Relaxed structures from a DFT study of La in place of Hf paired with a vacancy of O at the 180° domain wall on (010) in polar orthorhombic (Pca21) Hf0.5Zr0.5O2

They can include metastable forms and reference structures, such as a clean host or a free molecule. Learned potentials proposed many of the starting structures, and made any amorphous part.

The defect with the wall at one place (Hf35LaO143Zr36, charge +1), relaxed in r2SCAN+rVV10:
215
Lattice="5.0629 5.2509 0 -5.0629 5.2509 0 -0.0001 0.0004 45.5355" pbc="T T T"
O -1.271 4.094 0.03
O 3.792 4.094 0.03
O -3.82 6.32 0.034
O 1.243 6.32 0.034
Hf 0.032 2.564 1.214
Zr -2.449 5.352 1.241
Zr 2.614 5.352 1.241
Hf 0.032 7.815 1.214
O 1.766 1.974 2.239
O 1.766 7.224 2.239
O -0.765 0.827 2.283
O -0.765 6.078 2.283
O -0.838 3.487 2.8
O -0.838 8.738 2.8
O -3.372 4.563 2.851
O 1.69 4.563 2.851
Zr -2.556 2.817 3.879
Zr 2.507 2.817 3.879
Hf -0.025 5.152 3.902
Hf -0.025 10.403 3.902
O -1.267 1.478 4.896
O -3.815 6.502 4.893
O 1.248 6.502 4.893
O -1.267 6.728 4.896
O 1.255 3.885 5.254
O -1.26 4.094 5.254
O 3.803 4.094 5.254
O 1.255 9.135 5.255
Hf -0.009 2.52 6.237
Zr -2.538 5.461 6.242
Zr 2.525 5.461 6.242
Hf -0.009 7.771 6.237
O 1.801 1.998 7.234
O 1.801 7.249 7.235
O -0.722 0.786 7.262
O -0.721 6.037 7.262
O -0.708 3.408 7.925
O -0.708 8.659 7.925
O -3.251 4.63 7.951
O 1.812 4.63 7.951
Zr -2.528 2.841 8.912
Zr 2.535 2.841 8.912
Hf 0.003 5.151 8.921
Hf 0.003 10.402 8.921
O -1.258 1.48 9.937
O -3.807 6.519 9.934
O 1.256 6.519 9.934
O -1.258 6.731 9.937
O 1.272 3.881 10.291
O -1.245 4.122 10.287
O 3.817 4.121 10.287
O 1.272 9.132 10.29
Hf -0.013 2.545 11.261
Zr -2.542 5.459 11.275
Zr 2.521 5.459 11.276
Hf -0.013 7.795 11.261
O -0.863 0.91 12.409
O 1.671 1.931 12.355
O -0.863 6.16 12.41
O 1.67 7.181 12.357
O -0.736 3.488 12.892
O -3.274 4.602 12.93
O 1.789 4.603 12.931
O -0.737 8.739 12.891
Zr -2.413 2.759 13.91
Zr 2.65 2.758 13.91
Hf -4.982 5.229 13.935
Hf 0.081 5.23 13.937
O -1.269 1.525 15.189
O 1.309 3.741 15.156
O -1.211 4.229 15.183
O 3.855 4.227 15.182
O -3.818 6.445 15.193
O 1.244 6.445 15.199
O -1.268 6.776 15.188
O 1.311 8.992 15.157
Hf -0.023 2.75 16.347
Zr -2.587 5.211 16.365
Zr 2.478 5.207 16.367
Hf -0.024 8 16.351
O -1.737 3.368 17.413
O -4.281 4.499 17.442
O 0.78 4.502 17.445
O -1.747 8.61 17.405
O 0.818 1.855 17.966
O -1.717 6.009 18.025
O 3.346 6.009 18.02
O 0.811 7.109 17.98
Hf 0.018 0.176 19.029
Hf 0.008 5.424 19.031
Zr -2.52 7.766 19.016
Zr 2.545 7.773 19.013
O 1.264 3.854 20.069
O -1.256 4.098 20.086
O 3.821 4.081 20.058
O 1.28 9.108 20.066
O -1.279 1.474 20.415
O -3.823 6.479 20.399
O 1.231 6.487 20.416
O -1.285 6.715 20.437
Hf 0.003 2.822 21.384
Zr 2.524 5.141 21.367
Zr -2.534 5.152 21.397
Hf 0.016 8.063 21.37
O -4.31 4.519 22.425
O -1.742 8.633 22.421
O -1.737 3.398 22.49
O 0.741 4.546 22.468
O 0.758 1.906 23.021
O 3.215 5.992 23.058
O 0.678 7.162 23.108
O -1.819 5.949 23.167
Hf -0.071 0.19 24.01
Zr -2.528 7.796 24.029
Hf -0.039 5.428 24.106
Zr 2.455 7.799 24.064
O 1.241 3.848 25.091
O 1.188 9.169 25.104
O 3.754 4.162 25.175
O -1.265 1.55 25.298
O -3.859 6.487 25.342
O -1.273 4.136 25.427
O 1.229 6.476 25.482
O -1.281 6.835 25.474
Hf 0.084 2.699 26.382
Zr 2.491 5.166 26.491
Zr -2.586 5.351 26.475
Hf 0.077 8.046 26.497
O 0.786 4.366 27.533
O -3.507 3.959 27.655
O -1.468 8.897 27.676
O 1.171 1.732 27.801
O 3.427 6.628 27.762
O -1.641 5.94 28.14
O 0.716 6.952 28.138
La 5.03 5.273 29.066
Hf 0.003 5.299 29.236
Zr -2.47 7.645 29.268
Zr 2.352 7.671 29.279
O 1.173 3.733 30.149
O -1.37 3.947 30.061
O 3.664 3.883 30.337
O 1.2 8.929 30.396
O 1.243 6.363 30.534
O -3.74 6.5 30.6
O -1.235 6.533 30.587
O 3.7 6.606 30.578
Hf -0.043 2.685 31.567
Zr -2.575 5.008 31.614
Zr 2.473 5.017 31.644
Hf -0.091 7.956 31.682
O -1.84 3.245 32.549
O 0.629 4.468 32.54
O -1.864 8.496 32.646
O 0.659 9.732 32.625
O 0.659 1.843 33.267
O -1.836 5.874 33.283
O 3.219 5.87 33.3
O 0.713 7.055 33.268
Hf -0.031 0.103 34.314
Hf -0.026 5.338 34.295
Zr -2.574 7.636 34.326
Zr 2.52 7.657 34.291
O 1.213 3.786 35.245
O -1.298 3.966 35.249
O 3.766 3.97 35.269
O 1.222 9.027 35.255
O -1.287 1.347 35.65
O 1.234 6.409 35.638
O -1.277 6.577 35.644
O -3.835 6.407 35.655
Hf -0.03 2.732 36.64
Zr -2.559 5.019 36.649
Zr 2.501 5.032 36.646
Hf -0.026 7.978 36.632
O -1.851 3.236 37.599
O 0.666 4.473 37.621
O -1.857 8.482 37.596
O 0.67 9.719 37.626
O 0.672 1.845 38.307
O -1.848 5.865 38.332
O 3.218 5.866 38.332
O 0.677 7.093 38.303
Hf -0.023 0.103 39.323
Hf -0.024 5.355 39.324
Zr -2.557 7.661 39.318
Zr 2.505 7.659 39.322
O 1.228 3.782 40.299
O -1.288 3.984 40.299
O 3.775 3.984 40.299
O 1.228 9.032 40.301
O -1.279 1.366 40.667
O -3.826 6.397 40.663
O 1.237 6.398 40.663
O -1.278 6.617 40.666
Hf -0.006 2.721 41.656
Zr -2.539 5.054 41.679
Zr 2.524 5.054 41.68
Hf -0.007 7.972 41.657
O -1.729 3.304 42.701
O -1.729 8.555 42.7
O 0.799 4.391 42.75
O 0.799 9.642 42.751
O 0.731 1.798 43.276
O -1.799 5.896 43.319
O 3.263 5.896 43.32
O 0.732 7.048 43.277
Zr 2.421 2.518 44.32
Hf -0.061 5.309 44.346
Hf 5.001 5.309 44.346
Zr 2.421 7.769 44.32
O -1.269 1.551 45.524
O 1.237 3.777 45.522
O -1.269 6.801 45.523
O 1.237 9.028 45.522

The defect with the wall at one place (Hf35LaO143Zr36, charge +1), relaxed in r2SCAN+rVV10:
215
Lattice="5.0629 5.2509 0 -5.0629 5.2509 0 -0.0001 0.0004 45.5355" pbc="T T T"
O 1.231 3.771 0.002
O -1.279 4.108 0.029
O 3.785 4.11 0.034
O -3.905 6.32 0.005
O 1.158 6.321 0.001
O 1.231 9.021 0
Hf -0.02 2.554 1.163
Zr -2.515 5.349 1.181
Zr 2.543 5.351 1.179
Hf -0.022 7.804 1.163
O 1.706 1.949 2.23
O 1.707 7.205 2.225
O -0.814 6.053 2.256
O 4.235 6.064 2.271
O -0.839 3.447 2.804
O -3.374 4.553 2.845
O 1.688 4.558 2.844
O -0.842 8.698 2.805
Zr -2.568 2.788 3.829
Zr 2.484 2.796 3.833
Hf -0.05 10.382 3.846
Hf -0.048 5.135 3.852
O -1.292 1.453 4.914
O -3.854 6.471 4.885
O 1.218 6.479 4.884
O -1.304 6.703 4.877
O 1.246 3.852 5.238
O -1.262 4.074 5.248
O 1.253 9.105 5.237
O 3.802 4.085 5.254
Hf -0.022 2.497 6.203
Zr -2.569 5.421 6.191
Zr 2.504 5.443 6.214
Hf -0.024 7.756 6.187
O 1.782 1.949 7.209
O -0.771 6.029 7.232
O 1.768 7.224 7.233
O 4.266 6.057 7.371
O -0.716 3.364 7.923
O 1.777 4.578 7.904
O -0.701 8.639 7.91
O -3.243 4.574 7.959
Zr 2.565 2.8 8.838
Hf -0.032 5.139 8.833
Zr -2.512 2.8 8.901
Hf 0.025 10.358 8.943
O 1.266 6.481 9.833
O -3.798 6.536 9.885
O -1.245 6.717 9.912
O 1.277 3.89 10.22
O -1.229 4.083 10.237
O -1.234 1.41 10.285
O 3.809 4.114 10.305
O 1.279 9.093 10.305
Hf 0.084 2.645 11.234
Zr 2.357 5.382 11.196
Zr -2.494 5.429 11.251
Hf 0.019 7.698 11.287
O -0.641 5.877 12.219
O 1.819 7.1 12.289
O 1.588 1.754 12.366
O -0.869 8.53 12.838
O -3.054 4.468 12.904
O 1.77 4.499 12.927
O -0.687 3.092 13.006
La 5.036 5.258 13.843
Hf -0.047 5.093 14.033
Zr -2.598 2.796 14.057
Zr 2.475 2.797 14.07
O -1.26 6.653 14.92
O 1.213 6.465 14.96
O -1.36 1.514 15.116
O -3.761 6.59 15.104
O -1.312 4.074 15.336
O 1.178 3.904 15.356
O 3.682 3.964 15.414
O 1.221 9.121 15.377
Hf -0.041 2.511 16.423
Zr -2.563 5.439 16.416
Zr 2.486 5.438 16.405
Hf -0.062 7.75 16.369
O 1.753 7.231 17.346
O 1.77 1.985 17.403
O -0.747 6.001 17.352
O 4.323 5.992 17.381
O -0.787 3.403 18.052
O -3.304 4.605 18.085
O 1.746 4.602 18.082
O -0.748 8.625 18.064
Zr -2.608 2.815 19.076
Zr 2.476 2.824 19.096
Hf -0.066 5.125 19.089
Hf -0.06 10.368 19.089
O -1.312 1.44 20.035
O 1.204 6.506 20.041
O -1.307 6.685 20.039
O 1.205 1.251 20.052
O 1.19 3.89 20.434
O -1.323 4.06 20.429
O 3.744 4.065 20.44
O 1.196 9.13 20.434
Hf -0.064 2.493 21.417
Zr -2.591 5.445 21.429
Zr 2.471 5.452 21.43
Hf -0.061 7.745 21.423
O 1.766 1.991 22.387
O -0.756 6.005 22.414
O 4.304 6.008 22.416
O 1.764 7.24 22.388
O -0.758 3.383 23.094
O -3.301 4.611 23.122
O 1.765 4.612 23.122
O -0.755 8.633 23.097
Zr -2.586 2.819 24.105
Zr 2.476 2.818 24.104
Hf -0.056 5.125 24.11
Hf -0.057 10.377 24.111
O -1.307 1.451 25.095
O -3.855 6.496 25.093
O 1.208 6.497 25.093
O -1.307 6.701 25.094
O 1.202 3.863 25.458
O -1.314 4.086 25.455
O 3.749 4.086 25.456
O 1.203 9.115 25.458
Hf -0.071 2.513 26.449
Hf -0.071 7.764 26.448
Zr -2.6 5.431 26.467
Zr 2.462 5.431 26.467
O 1.649 1.927 27.5
O 1.649 7.178 27.5
O -0.881 6.1 27.551
O 4.181 6.1 27.551
O -0.802 3.441 28.072
O -3.336 4.588 28.112
O 1.726 4.588 28.112
O -0.802 8.692 28.072
Zr -2.492 2.724 29.112
Zr 2.571 2.724 29.112
Hf -0.003 5.186 29.136
Hf -0.003 10.437 29.136
O -1.31 1.474 30.331
O 1.209 3.699 30.325
O -1.31 6.725 30.331
O 1.209 8.95 30.325
O -1.306 4.179 30.363
O 3.757 4.179 30.363
O -3.863 6.405 30.361
O 1.2 6.405 30.36
Hf -0.098 2.693 31.546
Hf -0.098 7.944 31.546
Zr -2.672 5.155 31.569
Zr 2.391 5.155 31.569
O -1.827 3.292 32.577
O 0.701 4.438 32.616
O -1.827 8.543 32.577
O 0.701 9.689 32.616
O 0.77 1.783 33.141
O 0.77 7.034 33.141
O -1.759 5.95 33.19
O 3.304 5.95 33.19
Hf -0.037 0.114 34.233
Hf -0.037 5.365 34.233
Zr -2.57 7.7 34.215
Zr 2.493 7.7 34.215
O 1.209 3.791 35.237
O -1.307 4.017 35.234
O 3.756 4.016 35.234
O 1.209 9.042 35.236
O -1.317 1.386 35.594
O -3.865 6.424 35.593
O 1.198 6.424 35.593
O -1.317 6.637 35.594
Hf -0.049 2.749 36.574
Zr -2.582 5.062 36.58
Zr 2.481 5.062 36.58
Hf -0.049 8 36.574
O -1.854 3.277 37.58
O 0.668 4.483 37.607
O -1.854 8.528 37.58
O 0.668 9.734 37.607
O 0.653 1.866 38.268
O -1.868 5.895 38.294
O 3.196 5.895 38.294
O 0.654 7.117 38.267
Hf -0.057 0.124 39.26
Hf -0.057 5.375 39.26
Zr -2.59 7.685 39.252
Zr 2.473 7.685 39.252
O 1.207 3.796 40.287
O -1.308 4.011 40.284
O 3.755 4.011 40.284
O 1.207 9.047 40.286
O -1.327 1.4 40.636
O -3.872 6.403 40.632
O 1.191 6.403 40.632
O -1.326 6.651 40.636
Hf -0.037 2.734 41.604
Zr -2.571 5.073 41.623
Zr 2.493 5.074 41.624
Hf -0.037 7.985 41.603
O -1.706 3.357 42.712
O -1.706 8.608 42.713
O 0.827 4.361 42.77
O 0.826 9.613 42.768
O 0.695 1.786 43.234
O 0.696 7.037 43.233
O -1.834 5.933 43.279
O 3.23 5.932 43.281
Zr 2.357 2.532 44.251
Hf -0.125 5.311 44.283
Hf 4.939 5.309 44.285
Zr 2.359 7.783 44.252
O -1.356 1.561 45.505
O -1.358 6.814 45.502

The defect with the wall at one place (Hf35LaO143Zr36, charge +1), relaxed in r2SCAN+rVV10:
215
Lattice="5.0629 5.2509 0 -5.0629 5.2509 0 -0.0001 0.0004 45.5355" pbc="T T T"
O -1.281 4.114 0.024
O 3.782 4.114 0.024
O -3.839 6.337 0.024
O 1.224 6.337 0.024
Hf 0.013 2.574 1.208
Zr -2.476 5.361 1.232
Zr 2.587 5.361 1.232
Hf 0.013 7.825 1.208
O 1.74 1.974 2.24
O 1.741 7.225 2.24
O -0.787 0.828 2.28
O -0.787 6.079 2.28
O -0.861 3.482 2.805
O -0.861 8.733 2.805
O -3.394 4.569 2.855
O 1.669 4.569 2.855
Zr -2.587 2.819 3.88
Zr 2.476 2.818 3.88
Hf -0.057 5.15 3.899
Hf -0.057 10.401 3.899
O -1.306 1.472 4.902
O -3.852 6.502 4.899
O 1.211 6.502 4.899
O -1.306 6.723 4.902
O 1.22 3.882 5.263
O -1.294 4.09 5.261
O 3.768 4.09 5.261
O 1.22 9.133 5.263
Hf -0.049 2.514 6.241
Zr -2.579 5.456 6.247
Zr 2.484 5.456 6.247
Hf -0.049 7.765 6.241
O 1.768 1.997 7.237
O 1.767 7.248 7.238
O -0.754 6.023 7.264
O 4.31 6.023 7.264
O -0.754 3.392 7.945
O -0.753 8.642 7.945
O -3.295 4.629 7.973
O 1.768 4.629 7.972
Zr -2.592 2.839 8.926
Zr 2.471 2.839 8.925
Hf -0.061 5.132 8.934
Hf -0.062 10.383 8.934
O 1.19 1.276 9.925
O -1.326 1.449 9.928
O 1.19 6.526 9.928
O -1.327 6.699 9.929
O 1.206 3.896 10.322
O -1.31 4.079 10.321
O 3.752 4.077 10.322
O 1.206 9.148 10.325
Hf -0.068 2.509 11.266
Zr -2.598 5.463 11.272
Zr 2.465 5.46 11.273
Hf -0.068 7.76 11.268
O 1.753 1.998 12.273
O -0.768 6.025 12.303
O 4.3 6.023 12.298
O 1.755 7.248 12.275
O -0.755 3.39 12.986
O -3.292 4.638 13.018
O 1.772 4.633 13.014
O -0.745 8.633 12.991
Zr -2.594 2.846 13.948
Zr 2.47 2.831 13.956
Hf -0.063 5.128 13.962
Hf -0.062 10.388 13.961
O 1.182 1.267 14.975
O -1.332 1.464 14.958
O 1.184 6.525 14.977
O -1.334 6.693 14.987
O 1.204 3.881 15.342
O 3.754 4.082 15.348
O -1.308 4.092 15.367
O 1.211 9.138 15.373
Hf -0.086 2.52 16.302
Zr -2.615 5.447 16.329
Zr 2.467 5.457 16.29
Hf -0.066 7.756 16.29
O 1.686 1.971 17.331
O 4.262 6.045 17.334
O -0.843 6.083 17.421
O 1.696 7.217 17.379
O -0.799 3.41 18.029
O 1.731 4.618 17.977
O -0.749 8.679 17.98
O -3.278 4.636 18.09
Zr 2.566 2.802 18.913
Zr -2.59 2.794 19.027
Hf -0.029 5.107 18.989
Hf -0.067 10.42 18.992
O -1.302 1.459 20.022
O -3.878 6.472 20.114
O -1.314 6.726 20.133
O 1.263 3.761 20.195
O 1.188 6.424 20.183
O 3.718 4.181 20.299
O 1.142 9.026 20.376
O -1.26 4.105 20.483
Hf 0.022 2.536 21.31
Zr -2.614 5.386 21.415
Hf -0.147 7.776 21.437
Zr 2.358 5.289 21.45
O 0.813 4.265 22.527
O -1.385 1.49 22.607
O 1.328 1.645 22.644
O -1.382 8.917 22.699
O -1.286 6.252 22.769
O 1.131 6.83 22.821
O -3.146 4.11 22.857
La -5.013 5.274 23.987
Hf 0.077 5.346 24.113
Zr -2.434 7.755 24.167
Zr 2.481 7.762 24.168
O -1.291 4.061 25.005
O 1.229 3.768 25.09
O 3.711 3.971 25.297
O 1.317 6.387 25.367
O -1.173 6.631 25.394
O 1.262 8.912 25.35
O -1.277 1.436 25.481
O -3.672 6.528 25.513
Hf 0.029 2.727 26.505
Zr -2.528 5.052 26.538
Zr 2.519 5.097 26.572
Hf -0.063 7.992 26.616
O -1.757 3.303 27.489
O 0.706 4.511 27.479
O -4.33 4.513 27.564
O -1.804 8.563 27.591
O 0.741 1.874 28.191
O 3.303 5.933 28.217
O -1.734 5.955 28.161
O 0.808 7.08 28.161
Hf 0.021 0.142 29.248
Hf 0.03 5.381 29.224
Zr 2.576 7.707 29.219
Zr -2.523 7.687 29.259
O 1.256 3.824 30.182
O -1.254 4.02 30.181
O 3.81 4.02 30.209
O 1.265 9.061 30.191
O -1.239 1.393 30.58
O -3.786 6.446 30.587
O 1.281 6.451 30.562
O -1.231 6.621 30.565
Hf 0.012 2.774 31.583
Zr -2.518 5.056 31.589
Zr 2.54 5.073 31.587
Hf 0.014 8.019 31.573
O -1.817 3.269 32.533
O -1.826 8.515 32.53
O 0.699 4.518 32.557
O 0.704 9.761 32.562
O 0.708 1.881 33.249
O 0.715 7.129 33.245
O -1.809 5.903 33.273
O 3.255 5.903 33.275
Hf 0.016 0.142 34.273
Hf 0.015 5.395 34.273
Zr -2.518 7.692 34.265
Zr 2.545 7.69 34.269
O 1.26 3.826 35.225
O -1.257 4.005 35.224
O 3.807 4.005 35.224
O 1.26 9.075 35.228
O -1.246 1.376 35.622
O -3.792 6.453 35.619
O 1.271 6.454 35.619
O -1.245 6.628 35.62
Hf 0.009 2.77 36.605
Zr -2.524 5.064 36.614
Zr 2.539 5.063 36.614
Hf 0.008 8.021 36.606
O -1.819 3.275 37.576
O 0.701 4.509 37.602
O -1.82 8.525 37.575
O 0.701 9.76 37.603
O 0.696 1.88 38.283
O -1.824 5.904 38.309
O 3.238 5.904 38.31
O 0.696 7.131 38.283
Hf -0.008 0.137 39.298
Hf -0.008 5.388 39.298
Zr -2.541 7.697 39.292
Zr 2.522 7.697 39.292
O 1.241 3.812 40.287
O -1.274 4.02 40.285
O 3.789 4.02 40.285
O 1.241 9.063 40.287
O -1.27 1.401 40.648
O -3.816 6.429 40.645
O 1.246 6.428 40.645
O -1.27 6.652 40.648
Hf 0.001 2.752 41.641
Hf 0.001 8.002 41.641
Zr -2.532 5.084 41.659
Zr 2.531 5.084 41.659
O -1.718 3.338 42.696
O -4.251 4.414 42.747
O 0.812 4.414 42.747
O -1.718 8.589 42.696
O 0.727 1.821 43.265
O -1.801 5.93 43.305
O 3.262 5.93 43.305
O 0.727 7.072 43.265
Zr 2.412 2.542 44.305
Hf -0.076 5.328 44.331
Hf 4.987 5.328 44.331
Zr 2.412 7.793 44.305
O -1.292 1.566 45.521
O 1.228 3.79 45.528
O -1.292 6.817 45.521
O 1.228 9.041 45.528

The defect with the wall at one place (Hf35LaO143Zr36, charge +1), relaxed in r2SCAN+rVV10:
215
Lattice="5.0629 5.2509 0 -5.0629 5.2509 0 -0.0001 0.0004 45.5355" pbc="T T T"
O 1.208 3.779 0.003
O -1.302 4.098 0.029
O 3.761 4.098 0.029
O -3.871 6.324 0.025
O 1.192 6.324 0.025
O 1.208 9.029 0.003
Hf -0.009 2.555 1.205
Zr -2.502 5.348 1.226
Zr 2.561 5.348 1.226
Hf -0.008 7.806 1.205
O 1.725 1.959 2.239
O 1.725 7.21 2.239
O -0.803 6.055 2.277
O 4.26 6.055 2.277
O -0.862 3.458 2.813
O -0.862 8.708 2.813
O -3.395 4.554 2.86
O 1.668 4.554 2.86
Zr -2.592 2.799 3.874
Zr 2.471 2.799 3.874
Hf -0.062 5.132 3.892
Hf -0.062 10.383 3.893
O -1.309 1.451 4.898
O -3.855 6.484 4.895
O 1.208 6.484 4.895
O -1.309 6.702 4.898
O 1.222 3.864 5.262
O -1.292 4.069 5.261
O 3.771 4.069 5.261
O 1.222 9.115 5.262
Hf -0.045 2.493 6.231
Zr -2.575 5.437 6.236
Zr 2.488 5.437 6.236
Hf -0.045 7.744 6.231
O 1.777 1.978 7.231
O 1.777 7.229 7.231
O -0.743 6.001 7.257
O 4.32 6.001 7.258
O -0.734 3.369 7.941
O -0.734 8.62 7.941
O -3.275 4.609 7.968
O 1.787 4.609 7.968
Zr -2.572 2.817 8.912
Zr 2.492 2.817 8.912
Hf -0.041 5.111 8.921
Hf -0.041 10.362 8.922
O -1.303 1.426 9.918
O -3.85 6.505 9.917
O 1.212 6.506 9.914
O -1.304 6.677 9.917
O 1.232 3.876 10.315
O -1.284 4.053 10.314
O 3.779 4.055 10.315
O 1.232 9.127 10.315
Hf -0.039 2.485 11.249
Zr -2.568 5.44 11.256
Zr 2.491 5.441 11.254
Hf -0.039 7.736 11.251
O 1.789 1.974 12.262
O -0.724 5.995 12.281
O 4.327 6.003 12.291
O 1.791 7.229 12.258
O -0.706 3.36 12.98
O -3.247 4.609 13.004
O 1.816 4.614 13.002
O -0.708 8.611 12.979
Zr -2.542 2.812 13.931
Zr 2.51 2.818 13.935
Hf -0.019 5.108 13.944
Hf -0.022 10.357 13.939
O -3.84 6.495 14.949
O 1.233 6.503 14.948
O -1.29 6.673 14.94
O -1.278 1.425 14.976
O 1.252 3.867 15.339
O 1.258 9.121 15.339
O -1.257 4.054 15.35
O 3.806 4.066 15.351
Hf -0.016 2.486 16.282
Zr -2.56 5.428 16.27
Zr 2.51 5.447 16.292
Hf -0.015 7.745 16.264
O 1.8 1.95 17.282
O -0.75 6.019 17.303
O 1.788 7.225 17.307
O 4.288 6.046 17.435
O -0.692 3.35 18.014
O -3.217 4.577 18.043
O 1.797 4.582 17.986
O -0.679 8.629 17.988
Zr 2.58 2.801 18.919
Hf -0.02 5.133 18.915
Zr -2.499 2.795 18.988
Hf 0.042 10.352 19.016
O 1.276 6.473 19.918
O -3.79 6.533 19.967
O -1.234 6.716 19.99
O 1.287 3.885 20.292
O -1.221 4.086 20.322
O -1.228 1.413 20.369
O 3.815 4.114 20.362
O 1.285 9.082 20.375
Hf 0.092 2.645 21.319
Zr -2.498 5.423 21.334
Zr 2.368 5.37 21.276
Hf 0.02 7.7 21.373
O -0.676 5.895 22.318
O 1.799 7.075 22.384
O 1.577 1.736 22.463
O -0.895 8.571 22.891
O -3.085 4.442 22.964
O 1.722 4.471 22.977
O -0.714 3.06 23.077
La -0.016 0.032 23.935
Zr -2.596 2.787 24.137
Zr 2.476 2.793 24.15
Hf -0.039 5.111 24.114
O -1.237 6.691 25.02
O 1.229 6.444 25.061
O -1.352 1.539 25.246
O -3.74 6.579 25.234
O 1.163 3.875 25.413
O -1.326 4.117 25.384
O 1.214 9.095 25.445
O 3.669 4.009 25.463
Hf -0.059 2.549 26.533
Zr -2.576 5.403 26.536
Zr 2.47 5.419 26.513
Hf -0.087 7.788 26.462
O 1.6 7.161 27.52
O 1.582 1.885 27.624
O -0.907 6.127 27.552
O 4.134 6.125 27.616
O -0.915 3.509 28.043
O 1.63 4.549 28.083
O -3.409 4.555 28.11
O -0.861 8.718 28.065
Zr -2.544 2.713 29.147
Zr 2.548 2.736 29.166
Hf -0.041 5.202 29.175
Hf -0.025 10.459 29.184
O -1.311 1.5 30.343
O 1.157 3.711 30.337
O -1.302 6.738 30.333
O 1.161 8.948 30.348
O -1.354 4.188 30.375
O 3.714 4.204 30.384
O -3.865 6.403 30.405
O 1.206 6.401 30.353
Hf -0.123 2.696 31.59
Zr -2.7 5.148 31.625
Zr 2.356 5.167 31.622
Hf -0.131 7.952 31.597
O -1.847 3.302 32.604
O 0.678 4.435 32.642
O -1.856 8.554 32.597
O 0.68 9.681 32.65
O 0.79 7.013 33.136
O 0.774 1.773 33.158
O -1.746 5.974 33.195
O 3.315 5.968 33.2
Hf -0.047 0.119 34.28
Hf -0.048 5.368 34.276
Zr -2.583 7.704 34.258
Zr 2.484 7.703 34.259
O 1.188 3.792 35.257
O -1.328 4.025 35.253
O 3.734 4.024 35.252
O 1.188 9.041 35.257
O -1.32 1.389 35.614
O -3.866 6.43 35.614
O 1.195 6.429 35.606
O -1.32 6.64 35.61
Hf -0.062 2.755 36.619
Zr -2.595 5.064 36.626
Zr 2.467 5.065 36.625
Hf -0.063 8.005 36.618
O -1.872 3.275 37.597
O 0.649 4.494 37.623
O -1.873 8.526 37.596
O 0.649 9.745 37.623
O 0.654 1.867 38.288
O -1.866 5.903 38.313
O 3.196 5.902 38.313
O 0.655 7.117 38.285
Hf -0.058 0.128 39.304
Hf -0.057 5.379 39.305
Zr -2.59 7.69 39.298
Zr 2.473 7.689 39.298
O 1.196 3.802 40.299
O -1.318 4.013 40.297
O 3.744 4.013 40.297
O 1.196 9.053 40.299
O -1.318 1.396 40.656
O -3.864 6.416 40.653
O 1.198 6.416 40.653
O -1.318 6.647 40.656
Hf -0.041 2.74 41.645
Hf -0.041 7.991 41.645
Zr -2.574 5.076 41.663
Zr 2.488 5.076 41.663
O -1.75 3.334 42.707
O -1.75 8.585 42.707
O 0.781 4.398 42.758
O 0.781 9.649 42.758
O 0.694 1.809 43.269
O -1.834 5.921 43.309
O 3.229 5.921 43.309
O 0.694 7.06 43.269
Zr 2.38 2.53 44.305
Hf -0.11 5.317 44.331
Hf 4.953 5.317 44.331
Zr 2.38 7.781 44.305
O -1.324 1.554 45.525
O -1.324 6.805 45.525
